Relaxed structures: TiNiC

In TiNiC, one C atom in 9 (next to 3 Ni and 6 Ti) was replaced by B or Si. All runs used one cell of 27 atoms, in which the atoms and the lattice relaxed.

TiNiC (P-62m), relaxed in SOGGA (VASP):
{"group": "P-62m", "cell": {"a": 5.58, "c": 3.138}, "sites": [["C", "1b", 0, 0, 0.5], ["C", "2c", "1/3", "2/3", 0], ["Ni", "3f", 0, 0.2552, 0], ["Ti", "3g", 0, 0.5939, 0.5]]}

B substituting for C (next to 3 Ni and 6 Ti) in TiNiC (P-62m), 1 in 9, relaxed in r2SCAN (VASP):
{"group": "R3", "cell": {"a": 9.779, "c": 9.531}, "sites": [["B", "3a", 0, 0, 0.5001], ["C", "3a", 0, 0, 0.1659], ["C", "3a", 0, 0, 0.8339], ["C", "9b", 0.0005, 0.335, 0.6668], ["C", "9b", 0.0005, 0.6668, 0.8333], ["Ni", "9b", 0.1695, 0.4185, 0.1659], ["Ni", "9b", 0.1703, 0.4186, 0.5002], ["Ni", "9b", 0.1703, 0.4195, 0.8339], ["Ti", "9b", 0.0631, 0.8655, 0.9998], ["Ti", "9b", 0.0633, 0.8636, 0.3321], ["Ti", "9b", 0.0641, 0.8642, 0.668]]}

B substituting for C (next to 3 Ni and 6 Ti) in TiNiC (P-62m), 1 in 9, relaxed in PBEsol (VASP):
{"group": "R3", "cell": {"a": 9.711, "c": 9.482}, "sites": [["B", "3a", 0, 0, 0.5002], ["C", "3a", 0, 0, 0.1662], ["C", "3a", 0, 0, 0.8336], ["C", "9b", 0.0003, 0.6667, 0.8333], ["C", "9b", 0.0007, 0.3352, 0.6667], ["Ni", "9b", 0.1686, 0.4175, 0.1659], ["Ni", "9b", 0.1696, 0.4181, 0.5002], ["Ni", "9b", 0.1698, 0.4192, 0.834], ["Ti", "9b", 0.0622, 0.8651, 0.9997], ["Ti", "9b", 0.0625, 0.8629, 0.3321], ["Ti", "9b", 0.0633, 0.8636, 0.6682]]}

B substituting for C (next to 3 Ni and 6 Ti) in TiNiC (P-62m), 1 in 9, relaxed in SOGGA (VASP):
{"group": "R3", "cell": {"a": 9.688, "c": 9.457}, "sites": [["B", "3a", 0, 0, 0.5002], ["C", "3a", 0, 0, 0.1663], ["C", "3a", 0, 0, 0.8336], ["C", "9b", 0, 0.6669, 0.1667], ["C", "9b", 0.0005, 0.3347, 0.6666], ["Ni", "9b", 0.1682, 0.4172, 0.1658], ["Ni", "9b", 0.1692, 0.418, 0.5002], ["Ni", "9b", 0.1695, 0.419, 0.834], ["Ti", "9b", 0.0619, 0.865, 0.9998], ["Ti", "9b", 0.0623, 0.8628, 0.3321], ["Ti", "9b", 0.063, 0.8634, 0.6682]]}

Si substituting for C (next to 3 Ni and 6 Ti) in TiNiC (P-62m), 1 in 9, relaxed in r2SCAN (VASP):
{"group": "R3", "cell": {"a": 9.864, "c": 9.662}, "sites": [["C", "3a", 0, 0, 0.1692], ["C", "3a", 0, 0, 0.4972], ["C", "9b", 0.0002, 0.6663, 0.8332], ["C", "9b", 0.0008, 0.3316, 0.3331], ["Ni", "9b", 0.1654, 0.4111, 0.4948], ["Ni", "9b", 0.1709, 0.4184, 0.8355], ["Ni", "9b", 0.1722, 0.4208, 0.1696], ["Si", "3a", 0, 0, 0.8332], ["Ti", "9b", 0.0632, 0.8679, 0.3327], ["Ti", "9b", 0.0661, 0.8576, 0.659], ["Ti", "9b", 0.0689, 0.8615, 0.0088]]}

Si substituting for C (next to 3 Ni and 6 Ti) in TiNiC (P-62m), 1 in 9, relaxed in PBEsol (VASP):
{"group": "R3", "cell": {"a": 9.796, "c": 9.61}, "sites": [["C", "3a", 0, 0, 0.1644], ["C", "3a", 0, 0, 0.8355], ["C", "9b", 0.0001, 0.3313, 0.0002], ["C", "9b", 0.0003, 0.6668, 0.4999], ["Ni", "9b", 0.1644, 0.41, 0.1619], ["Ni", "9b", 0.1698, 0.4178, 0.5019], ["Ni", "9b", 0.1717, 0.4205, 0.8357], ["Si", "3a", 0, 0, 0.5], ["Ti", "9b", 0.0623, 0.8672, 0.9992], ["Ti", "9b", 0.0652, 0.8572, 0.3257], ["Ti", "9b", 0.0675, 0.8604, 0.6755]]}

Si substituting for C (next to 3 Ni and 6 Ti) in TiNiC (P-62m), 1 in 9, relaxed in SOGGA (VASP):
{"group": "R3", "cell": {"a": 9.774, "c": 9.586}, "sites": [["C", "3a", 0, 0, 0.1646], ["C", "3a", 0, 0, 0.8355], ["C", "9b", 0, 0.6664, 0.1666], ["C", "9b", 0.0006, 0.3316, 0.9996], ["Ni", "9b", 0.1639, 0.4098, 0.1621], ["Ni", "9b", 0.1697, 0.418, 0.5017], ["Ni", "9b", 0.1715, 0.4203, 0.836], ["Si", "3a", 0, 0, 0.5001], ["Ti", "9b", 0.0621, 0.8671, 0.9993], ["Ti", "9b", 0.0649, 0.857, 0.3259], ["Ti", "9b", 0.0674, 0.8602, 0.6753]]}
